Relaxed structures: R-3m SnSb2Te4(0001) on Fm-3m GeTe(111)

2 cells of SnSb2Te4(0001) on 2 of GeTe(111), with [1-210] along [10-1]; the film is strained by −3.0% and −3.0% in the plane and +3.6% along its normal. The learned potential PET-MAD placed the film on the substrate, for up to three pairs of terminations. DFT then relaxed up to 6 Å on each side of the interface, with the rest of the substrate held and the rest of the film rigid, and the same atoms of each slab alone.

The strained slab of R-3m SnSb2Te4(0001) alone (8 Sb, 4 Sn and 16 Te atoms), relaxed in r2SCAN+rVV10:
28
Lattice="4.2036 0 0 0 7.2808 0 0 0 40.32" pbc="T T F"
Te 4.163 2.554 7.169
Te 2.06 6.194 7.169
Sb 2.061 1.324 8.884
Sb 4.162 4.964 8.886
Te 4.162 0.132 10.905
Te 2.06 3.772 10.906
Sn 4.161 2.553 12.857
Sn 2.059 6.194 12.857
Te 2.06 1.34 14.811
Te 4.162 4.98 14.811
Sb 4.162 0.126 16.844
Sb 2.06 3.767 16.844
Te 4.165 2.553 18.56
Te 2.063 6.194 18.56
Te 2.056 1.337 21.76
Te 4.158 4.978 21.76
Sb 4.157 0.127 23.479
Sb 2.055 3.767 23.479
Te 4.16 2.552 25.514
Te 2.058 6.193 25.514
Sn 2.059 1.34 27.467
Sn 4.161 4.98 27.467
Te 4.159 0.128 29.409
Te 2.058 3.768 29.409
Sb 4.164 2.559 31.444
Sb 2.062 6.199 31.444
Te 2.064 1.343 33.166
Te 4.165 4.983 33.166
